Relaxed point defects in FeGeSi30 (P1)

Each is one defect in a periodic cell, named by the atoms that it adds and removes. Nearby atoms may have rearranged, and its site needn't be the most stable one. Unless it was free, the lattice is the bulk crystal's, which may come from another functional.

Ga in place of one Ge atom (Fe2GaGeSi60, charge +3), loosely relaxed in r2SCAN:
64
Lattice="5.1526 -2.0226 -8.5232 5.155 -8.7595 -0.0009 -12.0228 -8.759 -0.0014" pbc="T T T"
Si -0.926 -17.5 -8.508
Fe 1.686 -10.792 -8.5
Si 2.561 -14.477 -7.982
Si -5.181 -12.299 -8.018
Si 3.314 -12.245 -8.034
Si 6.035 -5.759 -8
Si 6.854 -9.477 -7.466
Si -1.729 -9.433 -7.451
Si 7.748 -7.283 -7.464
Si -0.891 -7.245 -7.46
Si 0.051 -10.897 -6.972
Si 8.772 -10.784 -7.017
Ga 2.619 -4.383 -6.954
Ge -0.845 -13.132 -6.931
Si 0.856 -14.695 -6.388
Si -5.163 -8.123 -6.396
Si 3.422 -8.105 -6.397
Si 4.345 -5.932 -6.399
Si -4.316 -11.791 -5.865
Si 4.22 -11.779 -5.871
Si -3.449 -9.614 -5.841
Si 5.147 -9.608 -5.839
Si -3.428 -15.538 -5.313
Si -2.624 -13.325 -5.317
Si 0.008 -6.725 -5.324
Si 0.79 -4.497 -5.345
Si -7.711 -10.46 -4.786
Si 0.837 -10.43 -4.802
Si -6.85 -8.266 -4.769
Si 1.723 -8.256 -4.782
Si -6.01 -11.976 -4.254
Si 2.524 -11.947 -4.253
Si -6.853 -14.17 -4.239
Si -3.439 -5.397 -4.235
Si -5.156 -15.694 -3.722
Si -2.608 -9.101 -3.709
Si 6.003 -9.116 -3.708
Si -1.737 -6.914 -3.729
Si -1.747 -12.819 -3.176
Si -0.912 -10.625 -3.225
Si 1.709 -4.052 -3.203
Si 2.566 -1.866 -3.218
Si -0.036 -14.337 -2.668
Si 3.413 -5.58 -2.681
Si -5.994 -7.771 -2.613
Si 2.573 -7.755 -2.637
Si -5.15 -11.465 -2.103
Si 4.31 -9.265 -2.053
Si -1.73 -2.711 -2.097
Si -4.267 -9.264 -2.013
Si -4.316 -15.232 -1.573
Si -3.484 -13.023 -1.572
Si -0.877 -6.447 -1.585
Si -0.039 -4.254 -1.604
Si -8.594 -10.132 -1.087
Si -0.065 -10.117 -1.088
Si 0.84 -7.953 -1.071
Si -7.736 -7.949 -1.054
Si 1.626 -11.657 -0.594
Si -7.727 -13.876 -0.536
Si -6.898 -11.686 -0.55
Si -4.306 -5.097 -0.509
Si -2.637 -6.691 -0.002
Fe 0.032 -0.078 -0.028

Ga in place of one Ge atom (Fe2GaGeSi60, atomic moments summing to 1.3 μB), loosely relaxed in r2SCAN:
64
Lattice="5.1526 -2.0226 -8.5232 5.155 -8.7595 -0.0009 -12.0228 -8.759 -0.0014" pbc="T T T"
Si -0.92 -17.444 -8.497
Fe 1.724 -10.78 -8.512
Si 2.527 -8.683 -8.511
Fe 5.13 -2.076 -8.515
Si 2.558 -14.471 -7.987
Si -5.188 -12.3 -8.013
Si 3.36 -12.249 -8.029
Si 5.971 -5.731 -7.977
Si -4.305 -15.975 -7.458
Si 6.849 -9.398 -7.455
Si -0.86 -7.22 -7.451
Si -1.713 -9.411 -7.441
Si 0.082 -10.885 -6.994
Si 8.64 -10.852 -6.965
Ga 2.6 -4.382 -6.97
Ge -0.853 -13.117 -6.932
Si 0.868 -14.68 -6.383
Si -5.179 -8.107 -6.372
Si 3.428 -8.103 -6.386
Si 4.301 -5.917 -6.371
Si -4.332 -11.772 -5.861
Si 4.269 -11.8 -5.883
Si -3.445 -9.6 -5.839
Si 5.131 -9.623 -5.84
Si -3.451 -15.5 -5.315
Si -2.62 -13.302 -5.318
Si 0.009 -6.713 -5.317
Si 0.849 -4.513 -5.329
Si -7.728 -10.426 -4.795
Si 0.849 -10.436 -4.806
Si 1.72 -8.256 -4.774
Si -6.874 -8.245 -4.753
Si -6.034 -11.965 -4.26
Si 2.561 -11.957 -4.295
Si -3.446 -5.399 -4.243
Si 5.145 -5.412 -4.243
Si -5.161 -15.674 -3.709
Si -2.6 -9.092 -3.7
Si 6.003 -9.101 -3.707
Si -1.718 -6.912 -3.729
Si -1.752 -12.808 -3.189
Si -0.893 -10.612 -3.219
Si 1.676 -4.052 -3.189
Si 2.551 -1.867 -3.204
Si -0.023 -14.326 -2.664
Si 3.412 -5.56 -2.662
Si -6.006 -7.754 -2.622
Si 2.563 -7.745 -2.621
Si -5.152 -11.455 -2.121
Si 4.283 -9.288 -2.081
Si -1.75 -2.727 -2.139
Si -4.268 -9.249 -2.015
Si -4.324 -15.211 -1.568
Si -3.464 -13 -1.575
Si -0.893 -6.431 -1.583
Si -0.03 -4.232 -1.581
Si -8.597 -10.114 -1.078
Si -0.035 -10.131 -1.088
Si 0.829 -7.94 -1.052
Si -7.732 -7.925 -1.041
Si -6.883 -11.659 -0.555
Si 1.689 -11.651 -0.564
Si -7.754 -13.844 -0.529
Si -4.316 -5.079 -0.539

Ga in place of one Ge atom (Fe4GaGe3Si120, charge -1), relaxed in r2SCAN:
128
Lattice="-8.5913 6.7372 -8.5226 -1.7187 10.7819 8.5243 12.0228 8.759 0.0014" pbc="T T T"
Fe 3.407 15.517 -8.482
Si -2.569 10.286 -7.455
Ga 0.875 13.139 -6.952
Si 1.775 15.372 -6.968
Si -6.876 9.402 -6.4
Si -6.001 11.59 -6.386
Si -6.047 5.73 -5.885
Si -5.155 7.9 -5.851
Si -2.602 14.484 -5.865
Si -1.713 10.791 -5.316
Si -0.875 12.985 -5.323
Si -0.859 7.083 -4.806
Si 0.012 9.263 -4.785
Si 2.578 15.843 -4.804
Si 3.45 18.019 -4.767
Si -5.156 12.122 -4.253
Si 3.439 12.108 -4.262
Si -4.307 14.324 -4.26
Si 4.282 14.315 -4.262
Si -4.313 8.417 -3.709
Si -3.439 10.597 -3.722
Si 5.154 10.6 -3.709
Si -0.876 17.176 -3.709
Si -0.006 19.358 -3.717
Si -3.463 4.71 -3.186
Si -2.595 6.899 -3.21
Si -8.624 13.474 -3.179
Si -0.043 13.473 -3.189
Si 0.84 15.657 -3.207
Si -1.736 3.187 -2.66
Si -6.886 11.958 -2.661
Si 1.7 11.957 -2.676
Si 0.868 9.763 -2.643
Si 4.303 18.526 -2.632
Si 1.713 6.078 -2.122
Si -3.45 14.834 -2.118
Si 5.139 14.828 -2.123
Si 2.61 8.271 -2.027
Si -2.548 17.026 -2.026
Si 6.038 17.021 -2.026
Si -2.588 11.089 -1.589
Si 6.005 11.082 -1.578
Si -1.75 13.3 -1.572
Si 6.839 13.294 -1.578
Si 0.841 19.849 -1.584
Si 1.678 22.059 -1.57
Si -1.747 7.415 -1.078
Si 6.848 7.402 -1.083
Si -0.859 9.592 -1.06
Si -6.919 16.172 -1.059
Si 1.682 16.169 -1.072
Si -6.021 18.348 -1.055
Si 2.568 18.348 -1.056
Si 7.729 9.584 -1.049
Si -0.034 5.879 -0.562
Si -5.195 14.642 -0.556
Si 3.396 14.632 -0.559
Si -2.591 21.204 -0.552
Si -0.867 3.678 -0.533
Si -6.015 12.434 -0.532
Si 2.564 12.428 -0.541
Si 0.826 2.096 -0.005
Fe 3.437 8.744 0.013
Si -4.333 10.843 -0.002
Si 4.248 10.838 -0.002
Fe -1.724 17.522 0.01
Fe 6.863 17.513 0.01
Si -0.908 19.617 0.003
Si 4.292 5.069 0.538
Si -3.511 7.307 0.499
Si 5.091 7.299 0.509
Si -0.872 13.828 0.543
Si 7.719 13.834 0.536
Si -8.701 16.059 0.506
Si -0.082 16.062 0.51
Si 2.568 22.573 0.55
Si 0.002 10.112 1.065
Si 8.603 10.117 1.066
Si 0.857 12.304 1.068
Si 9.443 12.312 1.068
Si -5.149 18.878 1.064
Si 3.44 18.871 1.063
Si 4.296 21.061 1.066
Si 1.792 8.64 1.534
Si -3.362 17.402 1.536
Si 5.226 17.396 1.535
Ge 0.866 6.416 1.584
Ge -4.29 15.178 1.589
Ge 4.297 15.172 1.587
Si -3.442 11.421 2.124
Si 5.145 11.413 2.12
Si -2.568 13.612 2.144
Si 6.018 13.605 2.134
Si 0.005 20.184 2.123
Si 0.864 22.374 2.137
Si -2.605 7.754 2.641
Si -1.717 9.925 2.682
Si 6.873 9.92 2.671
Si 0.832 16.508 2.65
Si 1.713 18.677 2.672
Si -0.894 6.238 3.214
Si 1.714 12.785 3.209
Si 10.31 12.793 3.206
Si -6.055 14.997 3.213
Si 2.536 14.987 3.215
Si 5.154 21.549 3.207
Si 2.566 9.094 3.721
Si 3.443 11.269 3.743
Si 6.013 17.855 3.718
Si 6.883 20.035 3.753
Si -1.724 14.143 4.277
Si 6.865 14.137 4.265
Si -0.869 16.343 4.265
Si 7.725 16.334 4.257
Si -0.886 10.439 4.832
Si -0.008 12.62 4.812
Si 2.56 19.201 4.81
Si 0.836 8.925 5.323
Si 3.41 15.497 5.335
Si 4.273 17.687 5.312
Si 4.296 11.775 5.88
Si 5.131 13.963 5.852
Si 7.742 20.531 5.894
Si 8.563 16.849 6.394
Si 9.475 19.033 6.528
Si 0.851 13.121 6.939
Si 1.694 15.325 6.943
Si 6.841 16.66 7.97

One Ge vacancy (Fe2GeSi60, atomic moments summing to 1.7 μB), loosely relaxed in r2SCAN:
63
Lattice="5.1526 -2.0226 -8.5232 5.155 -8.7595 -0.0009 -12.0228 -8.759 -0.0014" pbc="T T T"
Si -0.925 -17.351 -8.499
Fe 1.684 -10.789 -8.517
Si -5.193 -12.361 -8.051
Si 6.008 -5.784 -8.074
Si 2.554 -14.47 -7.975
Si 3.312 -12.229 -7.983
Si -4.277 -16.021 -7.466
Si -1.758 -9.463 -7.46
Si 6.895 -9.452 -7.463
Si -0.917 -7.286 -7.456
Si 8.833 -10.756 -7.097
Si 0.064 -10.897 -6.97
Ge -0.856 -13.127 -6.941
Si 4.227 -5.92 -6.531
Si -0.002 -16.83 -6.373
Si 0.879 -14.656 -6.355
Si 3.415 -8.133 -6.415
Si -4.337 -11.793 -5.899
Si 4.275 -11.798 -5.844
Si -3.456 -9.619 -5.83
Si 5.169 -9.621 -5.85
Si 0.913 -4.599 -5.691
Si 0.012 -6.763 -5.364
Si -3.445 -15.495 -5.322
Si -2.613 -13.295 -5.315
Si -1.695 -16.97 -4.758
Si 0.875 -10.462 -4.781
Si -7.706 -10.406 -4.84
Si 1.734 -8.28 -4.774
Si 5.1 -5.389 -4.351
Si -6.036 -11.959 -4.295
Si -3.424 -5.388 -4.211
Si 2.582 -11.957 -4.13
Si -5.192 -15.663 -3.756
Si -2.554 -9.116 -3.691
Si 5.985 -9.104 -3.704
Si -1.703 -6.917 -3.737
Si 1.717 -4.071 -3.436
Si 2.56 -1.869 -3.282
Si -1.734 -12.805 -3.178
Si -0.831 -10.638 -3.139
Si 3.407 -5.558 -2.721
Si 2.586 -7.76 -2.625
Si -5.996 -7.728 -2.6
Si -5.147 -5.526 -2.617
Si -5.151 -11.459 -2.151
Si -4.269 -9.254 -2.038
Si 4.315 -9.268 -2.001
Si -1.753 -2.693 -1.898
Si 0.007 -4.254 -1.709
Si -4.351 -15.166 -1.597
Si -3.459 -12.981 -1.579
Si -0.877 -6.442 -1.598
Si -8.618 -10.13 -1.13
Si -7.78 -7.931 -1.081
Si 0.85 -7.942 -1.05
Si 0.016 -10.143 -0.948
Si -7.758 -13.788 -0.577
Si -6.886 -11.622 -0.585
Si -4.302 -5.064 -0.442
Fe -11.89 -8.733 -0.017
Si -2.632 -6.693 -0.012
Si -3.437 -2.876 -0.045

One Ge vacancy (Fe2GeSi60, charge -1, atomic moments summing to 3.1 μB), relaxed in HSE06:
63
Lattice="5.1526 -2.0226 -8.5232 5.155 -8.7595 -0.0009 -12.0228 -8.759 -0.0014" pbc="T T T"
Si -1.006 -17.509 -8.434
Si 2.583 -14.429 -8.011
Si -5.365 -12.172 -8.005
Si 3.409 -12.21 -8.044
Si 6.031 -5.69 -8.002
Fe 9.468 -10.838 -7.738
Si -4.273 -15.986 -7.468
Si 7.133 -9.508 -7.468
Si -1.698 -9.379 -7.461
Si -0.836 -7.188 -7.474
Si 0.1 -10.856 -7.01
Si 2.764 -4.163 -7.046
Ge -0.837 -13.09 -6.946
Si 0.006 -16.825 -6.405
Si 0.902 -14.645 -6.397
Si 3.518 -8.09 -6.42
Si 4.308 -5.851 -6.43
Si -4.304 -11.764 -5.909
Si 4.35 -11.746 -5.906
Si 5.295 -9.589 -5.866
Si -3.425 -9.578 -5.848
Si 0.104 -6.665 -5.373
Si 0.995 -4.451 -5.435
Si -3.424 -15.482 -5.321
Si -2.6 -13.274 -5.321
Si -7.701 -10.43 -5.065
Si 0.903 -10.412 -4.831
Si -6.847 -8.244 -4.799
Si 1.794 -8.234 -4.804
Si -6.851 -14.121 -4.277
Si -6.016 -11.905 -4.309
Si 2.631 -11.923 -4.296
Si -3.393 -5.363 -4.26
Si -1.633 -6.864 -3.754
Si -5.153 -15.658 -3.713
Si -2.537 -9.053 -3.721
Si 5.987 -9.083 -3.632
Si -9.387 -10.566 -3.32
Si -1.75 -12.786 -3.181
Si -0.84 -10.598 -3.22
Si 1.752 -3.995 -3.241
Si 0.008 -14.293 -2.68
Si 3.452 -5.533 -2.672
Si -6.01 -7.73 -2.645
Si 2.623 -7.74 -2.645
Si -5.175 -11.4 -2.142
Si 3.46 -11.407 -2.143
Si -4.244 -9.209 -2.053
Si 4.306 -9.214 -1.882
Si -3.502 -12.978 -1.575
Si -0.811 -6.387 -1.596
Si 0.029 -4.175 -1.623
Si -4.395 -15.195 -1.525
Si -8.686 -10.057 -1.089
Si 0.029 -10.082 -1.091
Si -7.753 -7.889 -1.058
Si 0.915 -7.895 -1.04
Si -6.927 -11.583 -0.566
Si -7.712 -13.805 -0.528
Si -4.272 -5.051 -0.541
Si -3.393 -2.855 -0.54
Fe -3.394 -8.718 -0.013
Si -2.56 -6.619 -0.017

One Ge vacancy (Fe2GeSi60, charge -2, atomic moments summing to 3.5 μB), relaxed in HSE06:
63
Lattice="5.1526 -2.0226 -8.5232 5.155 -8.7595 -0.0009 -12.0228 -8.759 -0.0014" pbc="T T T"
Si -1.032 -17.546 -8.409
Si 2.598 -14.442 -8.007
Si 3.475 -12.255 -8.025
Si -5.398 -12.146 -8.005
Si 6.043 -5.681 -8.003
Fe 9.47 -10.835 -7.736
Si -4.282 -15.992 -7.47
Si 7.164 -9.528 -7.467
Si -1.719 -9.384 -7.46
Si -0.827 -7.204 -7.466
Si 2.793 -4.121 -7.066
Si 0.042 -10.865 -6.962
Ge -0.852 -13.1 -6.939
Si -0.002 -16.81 -6.41
Si 0.904 -14.642 -6.399
Si 3.533 -8.085 -6.418
Si 4.304 -5.842 -6.442
Si -4.314 -11.769 -5.91
Si 4.372 -11.755 -5.895
Si -3.444 -9.575 -5.853
Si 5.309 -9.59 -5.87
Si 0.112 -6.663 -5.367
Si 1.028 -4.455 -5.444
Si -3.438 -15.487 -5.317
Si -2.615 -13.28 -5.314
Si -7.708 -10.425 -5.119
Si -1.701 -17.003 -4.803
Si 0.894 -10.412 -4.817
Si 1.801 -8.235 -4.805
Si -6.853 -14.115 -4.287
Si 1.761 -14.116 -4.268
Si -6.032 -11.893 -4.308
Si 2.634 -11.921 -4.299
Si -1.636 -6.858 -3.755
Si -5.165 -15.662 -3.705
Si -2.54 -9.052 -3.735
Si 5.972 -9.092 -3.62
Si -9.372 -10.557 -3.334
Si -1.75 -12.792 -3.178
Si -0.848 -10.599 -3.206
Si 1.771 -3.992 -3.245
Si 0.013 -14.295 -2.679
Si -6.028 -7.721 -2.656
Si 3.461 -5.538 -2.669
Si 2.633 -7.751 -2.644
Si 3.466 -11.406 -2.154
Si -5.186 -11.413 -2.144
Si -4.279 -9.223 -2.118
Si 4.308 -9.221 -1.835
Si -3.504 -12.982 -1.57
Si -0.794 -6.374 -1.605
Si 0.044 -4.163 -1.631
Si -4.418 -15.196 -1.507
Si -8.705 -10.06 -1.086
Si 0.052 -10.083 -1.091
Si -7.767 -7.892 -1.061
Si 0.922 -7.887 -1.035
Si -6.94 -11.581 -0.565
Si -7.704 -13.812 -0.519
Si -4.271 -5.036 -0.543
Si -3.377 -2.856 -0.538
Fe -3.396 -8.723 -0.016
Si -2.532 -6.555 -0.021

One Ge vacancy (Fe2GeSi60, charge -3, atomic moments summing to 2.6 μB), relaxed in HSE06:
63
Lattice="5.1526 -2.0226 -8.5232 5.155 -8.7595 -0.0009 -12.0228 -8.759 -0.0014" pbc="T T T"
Si -1.083 -17.592 -8.406
Si 2.597 -14.44 -8.006
Si 3.481 -12.252 -8.023
Si -5.473 -12.111 -7.999
Si 6.052 -5.673 -7.995
Fe 9.47 -10.834 -7.736
Si 7.241 -9.564 -7.472
Si -1.724 -9.386 -7.462
Si -0.826 -7.205 -7.467
Si 7.729 -7.242 -7.477
Si 2.843 -4.076 -7.07
Si 0.041 -10.865 -6.964
Ge -0.856 -13.102 -6.939
Si -0.019 -16.817 -6.424
Si 0.899 -14.65 -6.4
Si 3.55 -8.096 -6.414
Si 4.302 -5.844 -6.446
Si -4.323 -11.779 -5.922
Si 4.385 -11.75 -5.894
Si -3.453 -9.58 -5.856
Si 5.343 -9.59 -5.879
Si 1.052 -4.448 -5.459
Si 0.122 -6.656 -5.371
Si -3.443 -15.496 -5.323
Si -2.623 -13.285 -5.314
Si -7.719 -10.452 -5.191
Si 0.896 -10.413 -4.817
Si -6.867 -8.267 -4.808
Si 1.808 -8.235 -4.805
Si -6.852 -14.116 -4.286
Si 1.762 -14.113 -4.269
Si -6.038 -11.887 -4.312
Si 2.644 -11.918 -4.294
Si -1.63 -6.854 -3.756
Si -5.167 -15.668 -3.701
Si -2.542 -9.049 -3.739
Si 5.96 -9.097 -3.603
Si -9.362 -10.549 -3.352
Si -1.755 -12.796 -3.176
Si -0.848 -10.598 -3.202
Si 1.774 -3.984 -3.25
Si 0.012 -14.299 -2.676
Si -6.037 -7.727 -2.662
Si 3.458 -5.539 -2.668
Si 2.643 -7.76 -2.642
Si -5.195 -11.414 -2.142
Si 3.476 -11.384 -2.149
Si -4.283 -9.223 -2.117
Si 4.321 -9.197 -1.761
Si -3.514 -12.987 -1.566
Si -0.786 -6.37 -1.604
Si 0.049 -4.154 -1.628
Si -4.442 -15.202 -1.492
Si -8.738 -10.061 -1.079
Si 0.061 -10.075 -1.088
Si -7.779 -7.896 -1.063
Si 0.934 -7.875 -1.024
Si -6.958 -11.572 -0.567
Si -7.703 -13.81 -0.515
Si -4.264 -5.028 -0.541
Si -3.361 -2.847 -0.523
Fe -3.394 -8.723 -0.017
Si -2.527 -6.554 -0.02

One Ge vacancy (Fe2GeSi60, atomic moments summing to 3.1 μB), relaxed in HSE06:
63
Lattice="5.1526 -2.0226 -8.5232 5.155 -8.7595 -0.0009 -12.0228 -8.759 -0.0014" pbc="T T T"
Si -0.913 -17.264 -8.488
Fe 1.673 -10.776 -8.515
Si 6.016 -5.816 -8.076
Si 2.565 -14.482 -7.973
Si -5.141 -12.43 -8.044
Si 3.355 -12.268 -7.953
Si -1.774 -9.464 -7.454
Si 6.897 -9.478 -7.464
Si -0.915 -7.297 -7.451
Si 7.748 -7.289 -7.456
Si 8.811 -10.796 -7.079
Ge -0.868 -13.137 -6.934
Si 0.002 -10.904 -6.905
Si 4.285 -5.922 -6.493
Si -0.007 -16.81 -6.361
Si 0.885 -14.648 -6.353
Si 3.435 -8.109 -6.406
Si -4.331 -11.81 -5.9
Si 5.171 -9.628 -5.854
Si 4.287 -11.811 -5.827
Si -3.477 -9.62 -5.844
Si 0.934 -4.6 -5.718
Si 0.013 -6.753 -5.367
Si -3.461 -15.503 -5.313
Si -2.617 -13.308 -5.302
Si -1.708 -16.971 -4.759
Si 0.873 -10.455 -4.757
Si -7.707 -10.41 -4.844
Si 1.732 -8.27 -4.787
Si -6.033 -11.965 -4.298
Si 5.116 -5.392 -4.331
Si -3.422 -5.382 -4.213
Si 2.584 -11.956 -4.115
Si -5.194 -15.668 -3.731
Si -2.565 -9.107 -3.717
Si 5.985 -9.112 -3.707
Si -1.702 -6.91 -3.742
Si 1.725 -4.082 -3.453
Si 2.559 -1.879 -3.289
Si -1.724 -12.808 -3.177
Si -0.85 -10.629 -3.143
Si 3.41 -5.564 -2.718
Si 2.577 -7.764 -2.636
Si -6.017 -7.719 -2.61
Si -5.141 -5.528 -2.616
Si -5.148 -11.462 -2.161
Si -4.301 -9.259 -2.114
Si 4.279 -9.298 -2.06
Si -1.77 -2.704 -1.883
Si 0.012 -4.244 -1.722
Si -4.339 -15.158 -1.585
Si -3.448 -12.973 -1.583
Si -0.864 -6.428 -1.608
Si -8.611 -10.135 -1.142
Si -7.784 -7.934 -1.072
Si 0.846 -7.942 -1.053
Si -0.01 -10.132 -0.962
Si -7.769 -13.766 -0.576
Si -6.882 -11.609 -0.592
Si -4.311 -5.043 -0.447
Si -3.49 -2.849 -0.076
Fe -11.853 -8.71 -0.006
Si -2.597 -6.604 -0.009

One Ge vacancy (Fe2GeSi60, charge +2), relaxed in HSE06:
63
Lattice="5.1526 -2.0226 -8.5232 5.155 -8.7595 -0.0009 -12.0228 -8.759 -0.0014" pbc="T T T"
Si -0.932 -17.438 -8.487
Si 2.563 -14.485 -7.989
Si -5.158 -12.294 -8.025
Si 3.377 -12.276 -8.025
Si 5.909 -5.693 -8.044
Si -4.323 -15.939 -7.46
Si -1.735 -9.44 -7.463
Si 6.852 -9.375 -7.464
Si -0.882 -7.259 -7.474
Si 8.876 -10.516 -7.061
Si 0.059 -10.91 -6.976
Ge -0.847 -13.136 -6.945
Si 3.977 -5.817 -6.659
Si 0.885 -14.677 -6.377
Si -5.142 -8.102 -6.37
Si 3.367 -8.097 -6.439
Si -4.308 -11.776 -5.87
Si 4.256 -11.729 -5.89
Si -3.414 -9.613 -5.803
Si 5.147 -9.551 -5.845
Si -3.454 -15.468 -5.327
Si -2.591 -13.288 -5.309
Si -0.027 -6.813 -5.332
Si 0.623 -4.587 -5.163
Si -1.71 -16.957 -4.78
Si 0.862 -10.474 -4.794
Si -7.703 -10.409 -4.792
Si 1.725 -8.291 -4.775
Si 5.008 -5.364 -4.443
Si -6.039 -11.978 -4.309
Si 2.575 -11.978 -4.194
Si -3.429 -5.415 -4.227
Si -5.238 -15.615 -3.807
Si 5.995 -9.061 -3.721
Si -1.731 -6.942 -3.691
Si -2.527 -9.152 -3.642
Si -1.728 -12.817 -3.165
Si 1.777 -4.039 -3.23
Si 2.556 -1.82 -3.249
Si -0.779 -10.669 -3.094
Si 3.447 -5.586 -2.699
Si 2.569 -7.756 -2.641
Si -5.999 -7.748 -2.613
Si -5.149 -5.551 -2.632
Si -5.166 -11.486 -2.156
Si -4.29 -9.289 -2.051
Si 4.311 -9.253 -2.078
Si -1.686 -2.715 -2.037
Si 0.007 -4.268 -1.658
Si -4.387 -15.178 -1.624
Si -3.469 -13.001 -1.582
Si -0.859 -6.468 -1.575
Si -8.596 -10.114 -1.113
Si -7.777 -7.911 -1.082
Si 0.873 -7.969 -1.044
Si 0.14 -10.206 -0.906
Si -6.883 -11.654 -0.576
Si -7.763 -13.825 -0.549
Si -4.264 -5.12 -0.476
Si -3.215 -3.01 -0.231
Fe -11.944 -8.8 -0.067
Fe -3.454 -8.82 -0.003
Si -2.622 -6.747 -0.019

One Ge vacancy (Fe2GeSi60, charge -4), relaxed in HSE06:
63
Lattice="5.1526 -2.0226 -8.5232 5.155 -8.7595 -0.0009 -12.0228 -8.759 -0.0014" pbc="T T T"
Si -1.169 -17.667 -8.345
Si 2.584 -14.421 -8.013
Si 3.43 -12.2 -8.047
Si -5.599 -12.067 -7.958
Si 6.056 -5.668 -7.99
Fe 9.464 -10.834 -7.727
Si 7.371 -9.614 -7.518
Si -1.719 -9.384 -7.456
Si 7.723 -7.252 -7.482
Si -0.834 -7.192 -7.475
Si 2.924 -4.002 -7.125
Si 0.1 -10.855 -7.018
Ge -0.851 -13.093 -6.945
Si 4.292 -5.845 -6.455
Si -0.024 -16.82 -6.427
Si 0.897 -14.655 -6.4
Si 3.577 -8.117 -6.419
Si -4.325 -11.786 -5.928
Si 4.396 -11.733 -5.912
Si 5.405 -9.592 -5.898
Si -3.455 -9.584 -5.842
Si 1.089 -4.426 -5.508
Si 0.147 -6.642 -5.392
Si -3.44 -15.507 -5.32
Si -2.623 -13.287 -5.315
Si -7.684 -10.459 -5.283
Si 0.91 -10.415 -4.835
Si -6.856 -8.278 -4.793
Si 1.824 -8.235 -4.815
Si -6.852 -14.124 -4.283
Si 1.764 -14.116 -4.269
Si -6.034 -11.883 -4.312
Si 2.656 -11.92 -4.303
Si -1.61 -6.849 -3.765
Si -5.17 -15.683 -3.685
Si -2.533 -9.045 -3.726
Si 5.941 -9.113 -3.579
Si -9.345 -10.537 -3.375
Si 1.77 -3.971 -3.269
Si -1.771 -12.801 -3.169
Si -0.842 -10.606 -3.212
Si 0.006 -14.303 -2.67
Si 3.45 -5.533 -2.663
Si 2.644 -7.765 -2.646
Si -6.041 -7.733 -2.638
Si 3.464 -11.374 -2.152
Si -5.208 -11.399 -2.13
Si -4.254 -9.205 -2.052
Si 4.287 -9.189 -1.669
Si -3.545 -13.002 -1.557
Si -0.787 -6.375 -1.602
Si 0.042 -4.147 -1.626
Si -4.494 -15.221 -1.45
Si -8.794 -10.055 -1.061
Si 0.061 -10.074 -1.095
Si -7.803 -7.898 -1.049
Si 0.94 -7.871 -1.021
Si -6.987 -11.558 -0.565
Si -7.696 -13.809 -0.504
Si -4.261 -5.043 -0.537
Si -3.358 -2.858 -0.511
Fe -3.386 -8.719 -0.022
Si -2.543 -6.622 -0.018

One Ge vacancy (Fe2GeSi60, charge +1, atomic moments summing to 3.7 μB), loosely relaxed in HSE06:
63
Lattice="5.1526 -2.0226 -8.5232 5.155 -8.7595 -0.0009 -12.0228 -8.759 -0.0014" pbc="T T T"
Fe 1.672 -10.812 -8.512
Si -0.964 -17.29 -8.43
Si 5.971 -5.785 -8.075
Si 2.569 -14.488 -7.974
Si -5.089 -12.443 -8.043
Si 3.387 -12.286 -7.968
Si -1.772 -9.452 -7.45
Si 6.851 -9.42 -7.475
Si -4.293 -16.004 -7.445
Si -0.901 -7.288 -7.45
Si 8.85 -10.556 -7.067
Ge -0.863 -13.138 -6.93
Si -0.006 -10.904 -6.897
Si 4.188 -5.889 -6.549
Si 0.89 -14.651 -6.356
Si 3.407 -8.103 -6.411
Si -5.157 -8.05 -6.335
Si -4.318 -11.804 -5.892
Si 4.275 -11.797 -5.836
Si -3.465 -9.617 -5.827
Si 5.153 -9.614 -5.848
Si 0.886 -4.591 -5.581
Si -0.001 -6.757 -5.351
Si -3.47 -15.486 -5.299
Si -2.606 -13.303 -5.292
Si 0.858 -10.459 -4.751
Si -7.691 -10.392 -4.808
Si 1.716 -8.275 -4.785
Si -1.712 -16.948 -4.744
Si 5.066 -5.375 -4.37
Si -6.033 -11.973 -4.307
Si -3.426 -5.397 -4.215
Si 2.568 -11.971 -4.148
Si -5.227 -15.643 -3.744
Si -2.558 -9.122 -3.692
Si 5.998 -9.097 -3.717
Si -1.713 -6.924 -3.73
Si 1.725 -4.08 -3.395
Si 2.557 -1.876 -3.279
Si -1.725 -12.817 -3.161
Si -0.837 -10.643 -3.113
Si 3.416 -5.564 -2.707
Si 2.573 -7.757 -2.64
Si -6.017 -7.715 -2.594
Si -5.135 -5.531 -2.61
Si -5.147 -11.477 -2.165
Si 4.244 -9.346 -2.153
Si -4.312 -9.274 -2.114
Si -1.759 -2.753 -1.944
Si 0.017 -4.268 -1.712
Si -4.392 -15.168 -1.57
Si -3.46 -12.991 -1.573
Si -0.866 -6.449 -1.602
Si -8.582 -10.128 -1.148
Si 0.85 -7.958 -1.061
Si -7.797 -7.917 -1.068
Si 0.052 -10.167 -0.937
Si -7.781 -13.759 -0.563
Si -6.869 -11.615 -0.589
Si -4.289 -5.067 -0.446
Fe -11.86 -8.779 -0.079
Si -3.381 -2.907 -0.119
Si -2.599 -6.648 -0.009
